Relaxed structures from a DFT study of a free-standing (001) film of 6 cation layers cut from α-PbO2-type (Pbcn) SnO2; indexed on a 4.7 × 5.7 × 5.2 Å cell, bare

They can include metastable forms, forms that only their symmetry keeps from distorting, and reference structures, such as a clean host or a free molecule. Many lattices were held, and may come from another functional. Learned potentials proposed many of the starting structures, and made any amorphous part.

A film (24 O and 12 Sn atoms), relaxed in r2SCAN+rVV10:
36
Lattice="4.7244 0 0 0 5.7302 0 0 0 28.9" pbc="T T F"
O 3.788 2.567 6.982
O 3.308 5.432 6.982
Sn 4.527 0.994 7.907
Sn 2.57 3.86 7.907
O 1.395 2.208 8.65
O 0.977 5.073 8.65
O 3.646 0.664 9.706
O 3.451 3.53 9.706
Sn 2.333 1.965 10.513
Sn 0.039 4.83 10.513
O 1.105 0.639 11.417
O 1.267 3.504 11.417
O 3.439 2.268 12.247
O 3.658 5.134 12.247
Sn 4.715 0.972 13.143
Sn 2.381 3.837 13.143
O 1.273 2.277 14.031
O 1.1 5.142 14.031
O 3.635 0.626 14.869
O 3.462 3.491 14.869
Sn 2.353 1.931 15.757
Sn 0.019 4.796 15.757
O 1.077 0.635 16.653
O 1.296 3.5 16.653
O 3.468 2.265 17.483
O 3.63 5.13 17.483
Sn 4.696 0.939 18.387
Sn 2.402 3.804 18.387
O 1.284 2.24 19.194
O 1.09 5.105 19.194
O 3.758 0.696 20.25
O 3.34 3.561 20.25
Sn 2.165 1.91 20.993
Sn 0.208 4.775 20.993
O 1.426 0.337 21.918
O 0.947 3.203 21.918
